Relaxed point defects in AsAl2Sb (P63mc)

Each is one defect in a periodic cell, named by the atoms that it adds and removes. Nearby atoms may have rearranged, and its site needn't be the most stable one. Unless it was free, the lattice is the bulk crystal's, which may come from another functional.

One interstitial H atom (Al28As14HSb14, charge +1), loosely relaxed in r2SCAN+rVV10:
57
Lattice="-8.3461 -7.2279 0 -10.4326 3.614 0 0 0 -13.7198" pbc="T T T"
As -14.624 -3.609 -13.718
As -12.546 0.012 -13.698
As -8.369 0.012 -13.715
Al -14.611 -3.612 -11.277
Al -10.525 -3.585 -11.284
Al -6.083 -3.534 -11.346
Al -8.349 -0.016 -11.271
Al -4.143 0.034 -11.28
Al -10.336 3.533 -11.334
Al -12.516 0.034 -11.247
H -7.466 -3.502 -10.305
Sb -6.227 -1.15 -10.253
Sb -2.049 -1.14 -10.255
Sb -8.539 -4.919 -10.167
Sb -12.552 -4.802 -10.239
Sb -14.601 -1.212 -10.223
Sb -10.434 -1.196 -10.246
Sb -8.303 2.39 -10.234
Al -12.546 -4.811 -7.573
Al -14.636 -1.198 -7.552
Al -10.455 -1.193 -7.578
Al -6.278 -1.191 -7.576
Al -2.106 -1.195 -7.577
Al -8.364 2.416 -7.565
Al -8.398 -4.834 -7.471
As -6.298 -3.614 -6.855
As -14.63 -3.615 -6.84
As -10.477 -3.605 -6.824
As -12.547 0 -6.85
As -8.369 -0.002 -6.847
As -4.193 -0.002 -6.845
As -10.457 3.588 -6.816
Al -14.613 -3.609 -4.386
Al -10.456 -3.599 -4.371
Al -6.278 -3.604 -4.391
Al -12.534 0.009 -4.393
Al -8.354 0.007 -4.391
Al -4.186 0.009 -4.387
Al -0.013 -0.003 -4.364
Sb -10.449 -6.022 -3.401
Sb -16.702 -2.408 -3.412
Sb -12.542 -2.401 -3.391
Sb -8.362 -2.409 -3.401
Sb -4.191 -2.411 -3.405
Sb -10.446 1.191 -3.4
Sb -6.274 1.204 -3.399
Al -16.701 -2.424 -0.761
Al -10.462 -6.021 -0.745
Al -12.549 -2.399 -0.734
Al -8.394 -2.391 -0.746
Al -4.189 -2.405 -0.747
Al -10.461 1.191 -0.746
Al -6.281 1.204 -0.741
As -8.357 -7.223 -0.036
As -10.462 -3.606 -0.003
As -6.305 -3.613 -0.028
As -4.192 0.007 -0.002

One interstitial H atom (Al28As14HSb14, charge -1), loosely relaxed in r2SCAN+rVV10:
57
Lattice="-8.3461 -7.2279 0 -10.4326 3.614 0 0 0 -13.7198" pbc="T T T"
As -14.575 -3.669 -13.694
As -10.441 -3.624 -13.703
As -6.284 -3.544 -13.692
As -12.566 -0.034 -13.69
As -8.393 0.01 -13.701
As -4.209 -0.014 -13.687
H -16.943 -2.551 -12.259
Al -18.475 -3.44 -11.433
Al -14.58 -3.628 -11.247
Al -10.447 -3.616 -11.244
Al -6.264 -3.611 -11.245
Al -8.321 -0.017 -11.239
Al -4.092 -0.022 -11.217
Al -12.514 0.071 -11.223
Sb -14.592 -1.195 -10.262
Sb -10.434 -1.194 -10.266
Sb -1.887 -1.094 -10.312
Sb -12.503 -4.825 -10.232
Sb -8.357 -4.759 -10.214
Sb -6.21 -1.194 -10.247
Sb -8.291 2.384 -10.222
Al -12.523 -4.806 -7.574
Al -8.341 -4.813 -7.56
Al -14.61 -1.198 -7.598
Al -10.431 -1.193 -7.6
Al -6.254 -1.204 -7.586
Al -2.058 -1.181 -7.645
Al -8.341 2.426 -7.567
As -12.522 0.011 -6.868
As -4.161 -0.008 -6.863
As -18.765 -3.609 -6.795
As -14.612 -3.605 -6.806
As -10.436 -3.607 -6.837
As -6.258 -3.624 -6.808
As -8.343 -0.005 -6.842
Al -10.437 -3.598 -4.385
Al -12.517 0.014 -4.409
Al -8.33 -0.011 -4.388
Al -4.166 0.001 -4.412
Al -6.247 -3.682 -4.339
Al -18.708 -3.576 -4.324
Al -14.657 -3.575 -4.336
Sb -10.437 -6.026 -3.418
Sb -12.522 -2.402 -3.392
Sb -8.338 -2.425 -3.389
Sb -4.172 -2.408 -3.398
Sb -10.428 1.187 -3.411
Sb -6.249 1.199 -3.399
Sb -16.681 -2.412 -3.169
Al -10.516 -6.032 -0.758
Al -12.534 -2.438 -0.72
Al -8.368 -2.399 -0.722
Al -4.19 -2.41 -0.73
Al -10.506 1.149 -0.75
Al -6.286 1.173 -0.724
Al -16.773 -2.45 -0.267
As -0.174 -0.084 -0.089

One interstitial H atom (Al28As14HSb14, atomic moments summing to 0.5 μB), loosely relaxed in r2SCAN+rVV10:
57
Lattice="-8.3461 -7.2279 0 -10.4326 3.614 0 0 0 -13.7198" pbc="T T T"
As -14.581 -3.67 -13.704
As -10.449 -3.624 -13.712
As -6.292 -3.551 -13.702
As -12.566 -0.033 -13.701
As -8.39 0.007 -13.709
As -4.207 -0.015 -13.703
H -16.932 -2.549 -12.268
Al -18.397 -3.378 -11.483
Al -14.594 -3.601 -11.267
Al -10.458 -3.595 -11.265
Al -6.263 -3.592 -11.265
Al -8.305 -0.011 -11.259
Al -4.074 0.008 -11.25
Al -12.497 0.086 -11.248
Sb -10.431 -1.192 -10.251
Sb -1.875 -1.087 -10.298
Sb -12.528 -4.819 -10.213
Sb -8.377 -4.754 -10.193
Sb -14.6 -1.185 -10.247
Sb -6.194 -1.196 -10.229
Sb -8.308 2.372 -10.19
Al -14.615 -1.204 -7.578
Al -10.434 -1.2 -7.58
Al -6.254 -1.212 -7.563
Al -2.056 -1.189 -7.619
Al -12.528 -4.815 -7.549
Al -8.349 -4.819 -7.533
Al -8.346 2.414 -7.53
As -12.526 0.004 -6.864
As -4.163 -0.014 -6.858
As -18.769 -3.613 -6.787
As -14.617 -3.61 -6.803
As -10.444 -3.61 -6.831
As -6.264 -3.631 -6.806
As -8.344 -0.015 -6.834
Al -10.443 -3.606 -4.382
Al -12.518 0.006 -4.408
Al -8.33 -0.022 -4.383
Al -4.165 -0.01 -4.409
Al -6.252 -3.69 -4.341
Al -18.706 -3.585 -4.321
Al -14.658 -3.586 -4.337
Sb -10.435 -6.03 -3.42
Sb -12.527 -2.405 -3.392
Sb -8.34 -2.431 -3.39
Sb -4.175 -2.416 -3.398
Sb -10.427 1.185 -3.412
Sb -6.248 1.196 -3.4
Sb -16.677 -2.413 -3.17
Al -10.515 -6.029 -0.767
Al -10.501 1.148 -0.757
Al -12.539 -2.434 -0.727
Al -8.373 -2.4 -0.73
Al -4.192 -2.414 -0.736
Al -6.287 1.172 -0.733
Al -16.77 -2.449 -0.3
As -0.17 -0.083 -0.104
